Relaxed structures from a DFT study of gaseous AlCl2(NEtMe); name: dichloro(ethylmethylamido)aluminium

They can include metastable forms and fragments. An ion may have rearranged or come apart. Learned potentials proposed many of the starting structures.

The neutral form of AlCl2(NEtMe) (1 Al, 3 C, 2 Cl, 8 H and 1 N atoms, singlet), relaxed in ωB97X-D3(BJ):
15
pbc="F F F"
Al -1.397 1.628 0.266
Cl -2.519 2.641 -1.168
Cl -1.274 2.418 2.191
C 1.731 -0.523 0.612
C 0.223 -0.608 0.84
N -0.569 0.139 -0.135
C -0.602 -0.454 -1.465
H 2.022 -0.931 -0.369
H 2.272 -1.094 1.383
H 2.071 0.524 0.659
H -0.01 -0.227 1.847
H -0.097 -1.668 0.827
H -0.979 -1.492 -1.425
H 0.396 -0.476 -1.938
H -1.267 0.122 -2.125

The cation of AlCl2(NEtMe) (1 Al, 3 C, 2 Cl, 8 H and 1 N atoms, charge +1, doublet), relaxed in ωB97X-D3(BJ):
15
pbc="F F F"
Al 0.284 -1.131 1.367
Cl -0.68 -0.623 3.091
Cl 1.711 -2.518 0.922
C 1.352 1.155 0.327
C 0.102 0.939 -0.516
N -0.498 -0.334 -0.179
C -1.547 -0.857 -1.011
H 2.147 0.436 0.072
H 1.119 1.108 1.414
H 1.768 2.162 0.182
H -0.664 1.718 -0.328
H 0.307 0.966 -1.602
H -1.072 -1.443 -1.825
H -2.198 -1.533 -0.441
H -2.129 -0.045 -1.474

The anion of AlCl2(NEtMe) (1 Al, 3 C, 2 Cl, 8 H and 1 N atoms, charge -1, doublet), relaxed in ωB97X-D3(BJ):
15
pbc="F F F"
Al -1.795 1.37 0.391
Cl -2.068 2.749 -1.316
Cl -0.783 2.448 2.042
C 1.632 -0.414 0.745
C 0.127 -0.705 0.8
N -0.652 0.049 -0.155
C -0.574 -0.451 -1.504
H 2.051 -0.638 -0.25
H 2.185 -1.018 1.487
H 1.809 0.652 0.958
H -0.229 -0.47 1.818
H -0.036 -1.799 0.661
H -0.887 -1.518 -1.578
H 0.449 -0.391 -1.934
H -1.228 0.137 -2.166
